Relaxed structures from a DFT study of a proton bound to O at the 180° domain wall on (11-20) in R3c LiTaO3

They can include metastable forms and reference structures, such as a clean host or a free molecule. Learned potentials proposed many of the starting structures, and made any amorphous part.

The defect with the wall at one place (HLi44O132Ta44, charge +1), relaxed in r2SCAN+rVV10:
221
Lattice="9.1771 2.954 0 -9.1771 5.908 0 4.5895 1.4774 28.1555" pbc="T T T"
O -1.571 2.26 0.316
O 3.017 4.875 0.341
O -6.156 5.223 0.307
O -1.569 7.83 0.338
O 3.116 2.045 0.648
O -1.476 4.997 0.648
Ta 1.833 0.618 1.292
Ta -2.771 3.586 1.3
Li 0.217 3.595 1.321
Ta 4.122 3.575 1.286
Li 7.059 3.576 1.323
Li -4.377 6.55 1.308
Ta -0.465 6.528 1.285
Li 2.485 6.537 1.313
O 5.403 5.006 1.932
O 0.816 7.955 1.93
O 5.41 2.299 2.213
O 0.818 5.252 2.216
O 0.82 1.939 2.268
O -3.771 4.901 2.269
O -1.469 3.396 2.837
O -6.058 6.35 2.84
O 3.122 3.761 2.933
O -1.468 6.714 2.933
O 7.713 3.513 3.191
O 3.126 6.469 3.191
Ta -0.492 2.061 3.841
Li 2.493 2.086 3.844
Li -2.091 5.04 3.848
Li 4.774 5.024 3.849
Li 0.186 7.979 3.847
Ta 6.392 2.063 3.854
Ta -5.086 5.018 3.851
Ta 1.803 5.019 3.854
O 0.827 3.51 4.495
O -3.763 6.464 4.497
O 0.836 0.804 4.753
O 5.433 3.407 4.838
O -3.752 3.76 4.751
O 0.845 6.363 4.84
O 3.139 4.881 5.401
O -1.451 7.835 5.401
O -1.459 2.277 5.485
O -6.051 5.229 5.49
O 3.127 2.028 5.744
O -1.461 4.983 5.744
Ta 1.802 0.587 6.403
Ta -2.783 3.537 6.399
Ta 4.101 3.537 6.389
Li 7.071 3.543 6.399
Li 0.2 3.562 6.401
Li -4.386 6.517 6.406
Ta -0.488 6.492 6.39
Li 2.48 6.495 6.4
O 5.421 4.989 7.048
O 0.831 7.944 7.05
O 5.424 2.283 7.308
O 0.835 5.237 7.308
O 0.832 1.92 7.401
O -3.755 4.872 7.399
O -1.468 3.407 7.968
O 3.118 3.763 8.027
O -6.056 6.361 7.968
O -1.47 6.717 8.028
O 7.71 3.515 8.308
O 3.121 6.468 8.307
Li 2.52 2.102 8.934
Ta -5.046 5.039 8.95
Li -2.071 5.056 8.933
Li 4.79 5.052 8.929
Li 0.2 8.006 8.93
Ta -0.459 2.087 8.952
Ta 6.427 2.088 8.958
Ta 1.838 5.041 8.956
O 0.827 3.515 9.593
O -3.761 6.469 9.591
O 5.327 3.391 9.901
O 9.915 3.736 9.93
O 0.739 6.345 9.901
O 5.327 6.69 9.93
O 3.047 4.837 10.549
O 7.643 5.184 10.576
O -1.542 7.79 10.55
O 3.056 8.138 10.575
O 2.962 2.105 10.886
O -1.628 5.06 10.886
Ta -2.639 3.525 11.502
Li 1.273 3.524 11.533
Ta 4.246 3.54 11.507
Li 8.175 3.519 11.537
Ta -7.228 6.478 11.499
Li -3.316 6.476 11.53
Ta -0.339 6.492 11.508
Li 3.586 6.474 11.536
O 5.252 5.064 12.169
O 0.663 8.018 12.168
O 0.674 1.864 12.451
O 5.256 2.218 12.509
O -3.916 4.819 12.451
O 0.665 5.172 12.508
O 2.954 3.703 13.078
O -1.63 6.655 13.083
O -1.65 3.337 13.173
O -6.238 6.292 13.172
O 7.548 3.586 13.431
O 2.955 6.544 13.429
Li 3.573 2.056 14.059
Li -1.01 5.008 14.069
Ta 1.984 5.032 14.062
Li 5.889 5.049 14.06
Ta 8.861 5.047 14.068
Ta -2.605 7.984 14.057
Li 1.298 8.004 14.064
Ta 4.269 8.003 14.067
O 0.641 3.61 14.729
O -3.944 6.561 14.728
O 5.249 3.366 14.979
O 0.656 6.32 14.986
O 9.813 3.71 15.086
O 5.224 6.663 15.082
O 7.525 5.178 15.646
O 2.938 8.132 15.648
O 2.932 4.814 15.723
O -1.666 7.773 15.737
O 2.946 2.123 15.985
O -1.652 5.086 16.011
Li 1.285 3.558 16.608
Ta 4.292 3.55 16.604
Li 8.175 3.553 16.632
Li -3.312 6.508 16.609
Ta -0.311 6.523 16.607
Li 3.577 6.499 16.625
Ta 6.555 6.5 16.613
Ta 1.977 9.461 16.617
O 5.212 5.081 17.285
O 0.64 8.038 17.296
O 5.248 2.227 17.62
O 9.824 4.848 17.557
O 0.656 5.201 17.622
O 5.237 7.801 17.555
O 2.947 3.69 18.207
O 7.49 6.285 18.279
O -1.567 6.678 18.294
O 2.92 9.262 18.284
O 7.52 3.612 18.553
O 2.93 6.556 18.55
Ta 1.995 4.994 19.146
Li 3.585 2.057 19.202
Ta 6.544 2.108 19.21
Li -1.162 4.908 19.214
Ta 8.857 5.041 19.185
Li 5.876 5.057 19.19
Ta 4.275 7.99 19.184
Li 1.432 8.11 19.185
H -0.16 6.68 19.371
O 0.601 3.65 19.832
O -3.966 6.573 19.841
O 0.536 6.44 20.03
O 5.208 3.377 20.108
O 9.807 3.729 20.198
O 5.225 6.678 20.194
O 2.883 4.868 20.834
O 7.517 5.213 20.765
O 2.916 8.158 20.754
O -1.678 7.81 20.859
O 2.918 2.143 21.099
O -1.669 5.101 21.112
Li 1.263 3.579 21.744
Li 8.165 3.595 21.748
Ta 4.244 3.58 21.762
Li -3.391 6.527 21.755
Li 3.564 6.535 21.755
Ta 6.555 6.523 21.765
Ta 1.969 9.483 21.759
Ta -0.43 6.546 21.915
O 5.206 5.102 22.403
O 0.627 8.042 22.416
O 5.211 2.255 22.743
O 9.802 4.841 22.67
O 0.643 5.207 22.708
O 5.213 7.804 22.675
O 2.911 3.728 23.307
O 7.506 6.325 23.413
O -1.692 6.664 23.354
O 2.925 9.284 23.404
O 7.515 3.614 23.655
O 2.927 6.577 23.664
Li 3.526 2.105 24.314
Ta 8.846 5.048 24.319
Ta 1.969 5.065 24.325
Li 5.845 5.074 24.32
Li 1.289 7.997 24.339
Ta 4.259 8.013 24.324
Ta 6.495 2.169 24.369
Li -1.033 5.017 24.379
O 0.63 3.619 24.949
O -3.958 6.576 24.97
O 5.216 3.385 25.224
O 0.622 6.307 25.211
O 9.819 3.73 25.32
O 5.229 6.686 25.323
O 2.948 4.833 25.944
O 7.526 5.187 25.885
O -1.643 7.791 25.942
O 2.934 8.143 25.882
O 12.122 5.081 26.221
O 7.528 8.033 26.238
Li 1.245 3.536 26.847
Ta 4.207 3.535 26.93
Li 8.156 3.544 26.862
Li -3.311 6.477 26.86
Ta -0.357 6.492 26.89
Li 3.555 6.499 26.855
Ta 6.523 6.499 26.891
Ta 1.938 9.462 26.888
O 5.234 5.072 27.513
O 0.65 8.03 27.506
O 5.341 2.246 27.816
O 9.918 4.854 27.846
O 0.754 5.203 27.818
O 5.326 7.802 27.848

The defect with the wall at one place (HLi44O132Ta44, charge +1), relaxed in r2SCAN+rVV10:
221
Lattice="9.1771 2.954 0 -9.1771 5.908 0 4.5895 1.4774 28.1555" pbc="T T T"
O -1.55 2.267 0.309
O 3.025 4.873 0.338
O -6.141 5.218 0.309
O -1.563 7.827 0.34
O 3.125 2.043 0.647
O -1.46 4.998 0.647
Ta -0.444 6.534 1.25
Ta 1.841 0.609 1.271
Ta -2.748 3.567 1.272
Li 0.222 3.579 1.299
Ta 4.131 3.58 1.266
Li 7.084 3.588 1.299
Li -4.372 6.532 1.297
Li 2.511 6.536 1.306
O 5.422 4.992 1.926
O 0.832 7.947 1.934
O 5.413 2.284 2.214
O 0.825 5.241 2.216
O 0.839 1.93 2.272
O -3.751 4.884 2.27
O -1.454 3.389 2.837
O -6.042 6.344 2.835
O 3.145 3.76 2.937
O -1.445 6.704 2.935
O 7.726 3.502 3.187
O 3.137 6.457 3.197
Ta -0.48 2.058 3.825
Li 2.501 2.076 3.824
Ta -5.071 5.017 3.83
Li -2.075 5.019 3.833
Ta 1.809 5.005 3.835
Li 4.796 5.027 3.809
Ta -2.752 7.933 3.81
Li 0.229 7.964 3.84
O 0.847 3.494 4.495
O -3.74 6.451 4.496
O -3.737 3.74 4.748
O 0.85 0.788 4.751
O 5.458 3.396 4.831
O 0.862 6.341 4.855
O 3.149 4.87 5.419
O -1.442 7.824 5.412
O -1.437 2.267 5.482
O -6.029 5.228 5.479
O 3.153 2.021 5.738
O -1.44 4.972 5.749
Ta 4.16 3.529 6.313
Ta 1.809 0.586 6.393
Ta -2.774 3.53 6.385
Li 0.183 3.526 6.387
Li 7.124 3.541 6.4
Li -4.389 6.48 6.396
Ta -0.485 6.497 6.388
Li 2.495 6.513 6.375
O 0.852 7.93 7.049
O 5.448 4.967 7.055
O 5.447 2.253 7.314
O 0.857 5.207 7.322
O 0.871 1.918 7.404
O -3.723 4.864 7.39
O -6.011 6.328 7.944
O -1.432 3.385 7.955
O 3.167 3.687 8.036
O -1.432 6.7 8.053
O 7.741 3.493 8.318
O 3.17 6.426 8.292
Ta 1.916 4.888 8.86
Ta -5.052 5.001 8.936
Li 0.053 8.034 8.877
Li 2.525 1.977 8.952
Ta -0.486 2.065 8.962
Li -2.053 5.006 8.953
Li 4.89 5.024 8.967
Ta -2.796 7.956 8.962
O 0.839 3.535 9.627
O -3.762 6.451 9.63
O 10.04 3.756 9.866
O 0.957 6.474 9.896
O 5.467 6.714 9.869
O 5.454 3.391 9.957
H 1.655 7.164 10.012
O 3.157 4.861 10.511
O -1.435 7.813 10.521
O 3.046 8.092 10.541
O 7.735 5.226 10.6
O 3.169 2.005 10.857
O -1.388 4.994 10.851
Ta 4.113 3.539 11.524
Li 7.09 3.541 11.509
Li 0.211 3.588 11.527
Ta 10.984 3.576 11.537
Ta 6.417 6.513 11.528
Li 2.641 6.408 11.62
Li -4.362 6.528 11.552
Ta -0.505 6.521 11.585
O 5.431 5.004 12.157
O 0.827 7.959 12.166
O 5.452 2.293 12.44
O 0.889 5.271 12.414
O 0.852 1.944 12.502
O -3.727 4.893 12.499
O -6.016 6.342 13.042
O -1.429 3.413 13.068
O 3.136 3.753 13.155
O -1.463 6.695 13.18
O 7.731 3.509 13.42
O 3.168 6.453 13.451
Li 2.5 2.063 14.082
Ta 6.388 2.105 14.114
Li -2.104 5.008 14.097
Ta 1.812 5.028 14.098
Ta 8.689 5.022 14.087
Li 4.795 5.07 14.082
Li 0.228 8.021 14.105
Ta 4.121 7.981 14.091
O 0.831 3.526 14.722
O -3.758 6.491 14.73
O 10.029 3.786 14.976
O 5.449 6.74 14.98
O 5.417 3.428 15.078
O 0.833 6.365 15.07
O -1.461 7.86 15.644
O 3.118 4.899 15.651
O 7.702 5.254 15.702
O 3.116 8.216 15.696
O 3.124 2.059 15.983
O -1.465 5.009 15.985
Li 0.199 3.598 16.62
Li 7.105 3.598 16.632
Ta -0.456 6.527 16.645
Li -4.394 6.554 16.625
Li 2.513 6.554 16.62
Ta 4.121 3.579 16.661
Ta 11.013 3.599 16.655
Ta 6.425 6.55 16.663
O 5.412 5.016 17.271
O 0.829 7.969 17.263
O 5.327 2.286 17.603
O 9.905 4.889 17.579
O 0.738 5.238 17.604
O 5.317 7.843 17.579
O 7.638 6.342 18.223
O -1.54 6.688 18.249
O 3.049 9.295 18.22
O 3.043 3.729 18.259
O 7.543 3.609 18.565
O 2.954 6.561 18.562
Li 3.582 2.067 19.234
Li -1.008 5.026 19.229
Ta 1.943 5.038 19.208
Li 5.855 5.016 19.229
Ta 8.831 5.033 19.21
Ta -2.641 7.986 19.203
Li 1.26 7.973 19.222
Ta 4.24 7.986 19.208
O 0.663 3.607 19.849
O -3.925 6.559 19.846
O 5.251 3.355 20.128
O 0.661 6.312 20.128
O 9.839 3.712 20.185
O 5.25 6.667 20.185
O 2.948 4.842 20.848
O 7.537 5.205 20.753
O -1.64 7.794 20.847
O 2.949 8.158 20.753
O 2.948 2.133 21.107
O -1.641 5.088 21.107
Li 1.301 3.576 21.761
Ta 4.271 3.58 21.77
Li 8.166 3.561 21.756
Li -3.291 6.53 21.761
Ta -0.32 6.535 21.773
Li 3.581 6.515 21.759
Ta 6.565 6.539 21.76
Ta 1.978 9.491 21.76
O 5.245 5.09 22.411
O 0.656 8.045 22.412
O 9.827 4.841 22.667
O 5.237 7.795 22.67
O 5.232 2.238 22.754
O 0.643 5.192 22.754
O 2.936 3.713 23.315
O -1.652 6.668 23.316
O 7.534 6.317 23.403
O 2.946 9.272 23.403
O 7.54 3.611 23.66
O 2.951 6.565 23.66
Li 3.595 2.097 24.313
Li 5.872 5.032 24.314
Li -0.994 5.05 24.313
Ta 1.979 5.056 24.308
Ta 8.863 5.055 24.315
Ta -2.611 8.012 24.309
Li 1.287 7.986 24.317
Ta 4.272 8.01 24.319
O 0.656 3.604 24.965
O -3.932 6.559 24.965
O 5.245 3.357 25.223
O 0.655 6.31 25.223
O 9.836 3.721 25.317
O 5.247 6.675 25.318
O 2.963 4.823 25.942
O 7.548 5.178 25.886
O -1.627 7.776 25.943
O 2.958 8.135 25.886
O 12.139 5.072 26.225
O 7.55 8.024 26.224
Li 1.293 3.534 26.845
Li 8.154 3.527 26.849
Li -3.288 6.49 26.841
Li 3.562 6.482 26.846
Ta 4.244 3.542 26.877
Ta -0.342 6.495 26.875
Ta 6.542 6.496 26.864
Ta 1.947 9.456 26.869
O 5.254 5.073 27.508
O 0.664 8.026 27.509
O 5.348 2.24 27.817
O 9.933 4.85 27.849
O 0.761 5.195 27.817
O 5.345 7.807 27.845

The defect with the wall at one place (HLi44O132Ta44, charge +1), relaxed in r2SCAN+rVV10:
221
Lattice="9.1771 2.954 0 -9.1771 5.908 0 4.5895 1.4774 28.1555" pbc="T T T"
O -1.565 2.267 0.309
O 3.015 4.876 0.336
O -6.153 5.222 0.309
O -1.573 7.83 0.337
O 3.113 2.046 0.647
O -1.476 5 0.647
Ta 1.832 0.61 1.277
Ta -2.754 3.562 1.273
Li 0.222 3.585 1.3
Ta 4.118 3.581 1.27
Li 7.072 3.583 1.302
Li -4.372 6.54 1.296
Ta -0.466 6.534 1.265
Li 2.485 6.537 1.303
O 5.407 4.998 1.931
O 0.818 7.952 1.932
O 5.401 2.292 2.212
O 0.812 5.247 2.213
O 0.825 1.934 2.273
O -3.765 4.889 2.272
O -1.467 3.397 2.839
O -6.056 6.351 2.841
O 3.126 3.767 2.932
O -1.463 6.719 2.932
O 7.709 3.514 3.189
O 3.121 6.469 3.192
Ta -0.49 2.065 3.826
Li 2.495 2.09 3.828
Ta -5.071 5.018 3.82
Li -2.085 5.039 3.832
Ta 1.797 5.017 3.839
Li 4.775 5.02 3.832
Ta -2.786 7.964 3.831
Li 0.186 7.969 3.835
O 0.832 3.504 4.494
O -3.757 6.46 4.496
O 0.833 0.793 4.756
O 5.433 3.403 4.84
O -3.754 3.751 4.756
O 0.841 6.356 4.844
O 3.134 4.882 5.404
O -1.456 7.839 5.404
O -1.453 2.28 5.486
O -6.037 5.229 5.489
O 3.128 2.026 5.746
O -1.466 4.986 5.747
Ta -2.781 3.531 6.391
Ta 4.103 3.543 6.367
Li 7.069 3.546 6.382
Li 0.193 3.56 6.376
Ta -7.357 6.469 6.377
Li -4.377 6.506 6.392
Ta -0.502 6.505 6.385
Li 2.481 6.497 6.388
O 5.423 4.984 7.05
O 0.838 7.935 7.052
O 5.418 2.273 7.308
O 0.827 5.229 7.306
O 0.846 1.916 7.389
O -3.754 4.871 7.404
O -1.46 3.397 7.968
O 3.125 3.761 8.028
O -6.057 6.348 7.983
O -1.467 6.718 8.037
O 7.709 3.509 8.301
O 3.123 6.467 8.323
Ta -0.429 2.066 8.901
Li 2.563 2.088 8.934
Ta 6.404 2.094 8.948
Ta -5.04 5.029 8.944
Li -2.088 5.042 8.933
Ta 1.825 5.01 8.926
Li 4.777 5.056 8.929
Li 0.209 7.98 8.939
O 0.82 3.509 9.597
O -3.761 6.475 9.605
O 5.323 3.397 9.909
O 9.937 3.726 9.919
O 0.796 6.343 9.94
O 5.389 6.703 9.898
O 3.031 4.839 10.553
O 7.667 5.161 10.567
O -1.545 7.796 10.55
O 3.121 8.144 10.644
O 2.967 2.122 10.889
O -1.616 5.048 10.885
Ta 1.933 0.626 11.523
Li 1.258 3.543 11.539
Li 8.18 3.511 11.539
Ta 4.234 3.586 11.526
Ta 6.555 6.404 11.458
Ta -0.397 6.48 11.506
Li 2.512 6.455 11.492
Li -3.241 6.582 11.538
H -4.759 4.969 11.706
O 0.701 7.997 12.14
O 5.306 5.057 12.188
O -4.013 4.909 12.359
O 0.658 1.875 12.451
O 5.24 2.242 12.515
O 0.721 5.218 12.477
O 2.955 3.733 13.09
O -1.648 6.673 13.073
O -1.664 3.392 13.16
O -6.245 6.313 13.181
O 7.542 3.605 13.424
O 2.927 6.572 13.432
Li 3.57 2.094 14.065
Ta 6.545 2.112 14.076
Li -1.044 5.043 14.098
Ta 1.97 5.052 14.106
Li 5.859 5.07 14.091
Ta 8.827 5.07 14.089
Li 1.195 8.016 14.072
Ta 4.168 8.017 14.211
O 0.633 3.63 14.726
O -3.947 6.554 14.726
O 5.229 3.367 14.994
O 0.629 6.324 14.99
O 9.804 3.742 15.08
O 5.231 6.681 15.051
O 7.509 5.202 15.64
O 2.933 4.852 15.738
O -1.664 7.796 15.716
O 2.913 8.141 15.682
O 2.928 2.139 15.98
O -1.665 5.096 15.992
Li 8.133 3.567 16.636
Li -3.283 6.529 16.65
Ta -0.325 6.53 16.647
Li 1.279 3.598 16.652
Ta 4.269 3.562 16.652
Ta 11.103 3.626 16.681
Li 3.57 6.496 16.699
Ta 6.559 6.535 16.654
O 5.218 5.097 17.283
O 0.625 8.058 17.29
O 5.208 7.796 17.544
O 5.223 2.241 17.631
O 9.805 4.866 17.557
O 0.632 5.204 17.633
O 2.924 3.723 18.197
O -1.666 6.68 18.196
O 7.515 6.331 18.285
O 2.923 9.287 18.284
O 7.513 3.623 18.543
O 2.92 6.576 18.556
Li 3.587 2.1 19.211
Ta 1.971 5.049 19.209
Li 5.856 5.043 19.204
Ta 8.839 5.047 19.235
Li -1.007 5.058 19.202
Ta -2.611 8.007 19.209
Li 1.283 7.989 19.207
Ta 4.267 8.003 19.208
O -3.952 6.57 19.845
O 0.633 3.614 19.85
O 5.217 3.365 20.105
O 0.627 6.317 20.108
O 9.812 3.718 20.191
O 5.224 6.676 20.19
O 2.933 4.848 20.84
O 7.514 5.196 20.763
O -1.653 7.804 20.84
O 2.93 8.154 20.759
O 2.925 2.138 21.104
O -1.664 5.092 21.103
Li 1.297 3.561 21.766
Ta 4.269 3.566 21.764
Li 8.172 3.564 21.771
Li -3.298 6.519 21.762
Ta -0.318 6.518 21.765
Li 3.579 6.523 21.759
Ta 6.556 6.535 21.768
Ta 1.977 9.48 21.763
O 5.229 5.088 22.405
O 0.64 8.041 22.405
O 5.226 2.235 22.743
O 9.809 4.836 22.669
O 0.637 5.188 22.744
O 5.222 7.792 22.671
O 2.927 3.718 23.307
O -1.662 6.672 23.307
O 7.523 6.324 23.404
O 2.935 9.278 23.405
O 7.523 3.614 23.661
O 2.935 6.569 23.659
Li 3.581 2.101 24.317
Li 5.861 5.028 24.317
Li -1.005 5.054 24.318
Ta 1.973 5.054 24.312
Ta 8.853 5.052 24.318
Ta -2.616 8.007 24.311
Li 1.269 7.983 24.318
Ta 4.26 8.006 24.324
O 0.648 3.605 24.961
O -3.94 6.559 24.962
O 5.23 3.352 25.22
O 0.641 6.306 25.22
O 9.823 3.72 25.316
O 5.234 6.673 25.317
O 2.955 4.826 25.941
O 7.534 5.183 25.884
O -1.634 7.779 25.941
O 2.946 8.137 25.885
O 12.126 5.075 26.224
O 7.537 8.029 26.224
Li 1.281 3.533 26.846
Li -3.305 6.488 26.847
Ta 4.239 3.539 26.877
Li 8.141 3.533 26.851
Ta -0.351 6.493 26.878
Li 3.553 6.486 26.852
Ta 6.528 6.502 26.87
Ta 1.937 9.459 26.873
O 5.242 5.072 27.508
O 0.654 8.026 27.507
O 5.339 2.243 27.819
O 9.921 4.851 27.846
O 0.75 5.197 27.818
O 5.331 7.806 27.846

The defect with the wall at one place (HLi44O132Ta44, charge +1), relaxed in r2SCAN+rVV10:
221
Lattice="9.1771 2.954 0 -9.1771 5.908 0 4.5895 1.4774 28.1555" pbc="T T T"
O -1.564 2.265 0.308
O 3.015 4.876 0.338
O -6.152 5.221 0.307
O -1.574 7.83 0.339
O 3.112 2.046 0.648
O -1.477 4.999 0.647
Ta 1.827 0.612 1.278
Ta -2.756 3.561 1.274
Li 0.217 3.582 1.3
Ta 4.118 3.58 1.269
Li 7.072 3.583 1.304
Li -4.378 6.538 1.296
Ta -0.469 6.533 1.267
Li 2.483 6.539 1.302
O 5.408 4.995 1.932
O 0.819 7.948 1.931
O 5.397 2.289 2.216
O 0.809 5.243 2.216
O 0.82 1.931 2.269
O -3.767 4.886 2.268
O -1.468 3.395 2.838
O -6.056 6.348 2.838
O 3.127 3.766 2.935
O -1.462 6.718 2.936
O 7.705 3.509 3.193
O 3.118 6.464 3.193
Ta -0.497 2.063 3.832
Li 2.495 2.09 3.828
Ta 6.386 2.055 3.835
Ta -5.075 5.016 3.819
Li -2.084 5.038 3.835
Ta 1.796 5.012 3.836
Li 4.778 5.012 3.834
Li 0.184 7.965 3.831
O 0.832 3.499 4.492
O -3.757 6.453 4.497
O 0.833 0.787 4.746
O -3.757 3.744 4.752
O 5.431 3.394 4.852
O 0.84 6.348 4.851
O 3.128 4.878 5.414
O -1.461 7.834 5.413
O -1.456 2.278 5.484
O -6.045 5.225 5.481
O 3.128 2.026 5.744
O -1.461 4.981 5.753
Ta -2.797 3.54 6.393
Ta 4.091 3.547 6.381
Li 7.053 3.549 6.381
Li 0.182 3.561 6.373
Ta -7.363 6.472 6.369
Li -4.39 6.499 6.398
Ta -0.501 6.505 6.386
Li 2.474 6.495 6.39
O 5.424 4.978 7.055
O 0.838 7.935 7.054
O 5.417 2.269 7.323
O 0.831 5.224 7.321
O 0.843 1.924 7.374
O -3.749 4.869 7.402
O -1.456 3.391 7.963
O -6.045 6.348 7.955
O -1.458 6.703 8.05
O 3.133 3.744 8.05
O 7.716 3.499 8.296
O 3.124 6.453 8.309
Ta -0.452 2.046 8.879
Ta -5.092 5.019 8.947
Li -2.104 5.024 8.939
Ta 1.806 4.997 8.943
Li 4.774 5.024 8.947
Ta -2.789 7.958 8.95
Li 2.517 2.055 8.953
Li 0.199 7.966 8.954
O 0.829 3.495 9.609
O -3.768 6.461 9.61
O 10.013 3.741 9.858
O 5.413 6.71 9.888
O 5.433 3.396 9.973
O 0.835 6.335 9.97
O 3.118 4.878 10.525
O -1.463 7.823 10.52
O 7.713 5.186 10.579
O 3.116 8.193 10.597
O 3.109 2.034 10.87
O -1.46 4.969 10.855
Ta 6.495 6.401 11.444
Li 7.125 3.5 11.484
Li 0.278 3.584 11.5
Ta 4.121 3.553 11.504
Ta 10.977 3.558 11.521
Ta -0.461 6.495 11.494
Li 2.518 6.519 11.473
Li -4.509 6.556 11.459
O 5.379 5.032 12.177
O 0.788 7.954 12.171
O 0.736 1.917 12.465
O 5.317 2.273 12.486
O -3.697 5 12.491
O 0.733 5.232 12.503
H -2.938 5.587 12.758
O -1.536 3.374 13.097
O 3.041 3.72 13.13
O -6.126 6.311 13.093
O -1.634 6.609 13.105
O 7.565 3.576 13.425
O 3.004 6.543 13.404
Li 3.565 2.065 14.092
Ta 6.523 2.099 14.087
Li -0.928 5.008 14.121
Ta 1.97 5.029 14.072
Ta 8.823 5.044 14.087
Li 5.817 5.051 14.111
Li 1.142 7.986 14.112
Ta 4.144 8 14.19
O 0.668 3.609 14.722
O -3.941 6.553 14.722
O 5.252 3.356 15.008
O 0.671 6.312 15.007
O 9.831 3.718 15.072
O 5.24 6.675 15.065
O 7.525 5.202 15.625
O 2.945 4.843 15.728
O -1.64 7.787 15.713
O 2.927 8.147 15.665
O 2.943 2.131 15.983
O -1.637 5.087 15.983
Li 1.284 3.608 16.641
Li 8.124 3.56 16.638
Li -3.289 6.534 16.647
Ta 6.56 6.543 16.641
Ta 4.264 3.573 16.661
Ta 11.103 3.633 16.686
Ta -0.314 6.529 16.651
Li 3.57 6.491 16.684
O 5.233 5.093 17.285
O 0.641 8.053 17.295
O 5.226 7.8 17.545
O 5.227 2.242 17.635
O 9.813 4.866 17.552
O 0.638 5.199 17.639
O 2.931 3.719 18.201
O -1.658 6.676 18.194
O 7.522 6.324 18.277
O 2.933 9.28 18.282
O 7.523 3.618 18.542
O 2.932 6.571 18.552
Li 3.596 2.095 19.211
Li 5.864 5.044 19.201
Li -1.006 5.052 19.198
Ta 1.975 5.051 19.212
Ta 8.839 5.05 19.234
Ta -2.609 8.005 19.205
Li 1.29 7.99 19.21
Ta 4.274 7.999 19.208
O -3.946 6.567 19.846
O 0.639 3.612 19.851
O 5.225 3.365 20.108
O 0.636 6.317 20.109
O 9.818 3.72 20.188
O 5.23 6.672 20.19
O 2.938 4.847 20.841
O 7.52 5.195 20.762
O -1.65 7.8 20.838
O 2.935 8.152 20.757
O 2.931 2.136 21.103
O -1.658 5.089 21.102
Li 1.301 3.561 21.768
Ta 4.274 3.565 21.765
Li 8.174 3.561 21.769
Li -3.293 6.52 21.762
Ta -0.317 6.518 21.766
Li 3.58 6.522 21.761
Ta 6.559 6.534 21.77
Ta 1.981 9.479 21.761
O 5.233 5.087 22.406
O 0.644 8.041 22.403
O 5.229 2.233 22.743
O 9.814 4.834 22.67
O 0.64 5.187 22.744
O 5.226 7.791 22.671
O 2.93 3.718 23.307
O -1.659 6.671 23.306
O 7.527 6.323 23.404
O 2.938 9.277 23.404
O 7.526 3.613 23.661
O 2.937 6.568 23.66
Li 3.583 2.1 24.317
Li 5.863 5.026 24.319
Li -1.002 5.055 24.319
Ta 1.974 5.053 24.313
Ta 8.855 5.05 24.318
Ta -2.615 8.007 24.313
Li 1.27 7.98 24.317
Ta 4.262 8.006 24.323
O 0.651 3.603 24.961
O -3.938 6.557 24.962
O 5.231 3.35 25.22
O 0.642 6.304 25.22
O 9.825 3.718 25.317
O 5.236 6.672 25.317
O 2.958 4.825 25.941
O 7.537 5.182 25.885
O -1.631 7.779 25.94
O 2.949 8.136 25.886
O 12.125 5.074 26.224
O 7.537 8.027 26.224
Li 1.284 3.53 26.846
Li -3.303 6.484 26.849
Ta 4.239 3.537 26.878
Li 8.143 3.532 26.852
Ta -0.351 6.491 26.881
Li 3.556 6.485 26.853
Ta 6.529 6.501 26.871
Ta 1.939 9.457 26.872
O 5.244 5.069 27.508
O 0.656 8.024 27.508
O 5.339 2.239 27.816
O 9.92 4.849 27.848
O 0.751 5.192 27.817
O 5.331 7.802 27.848
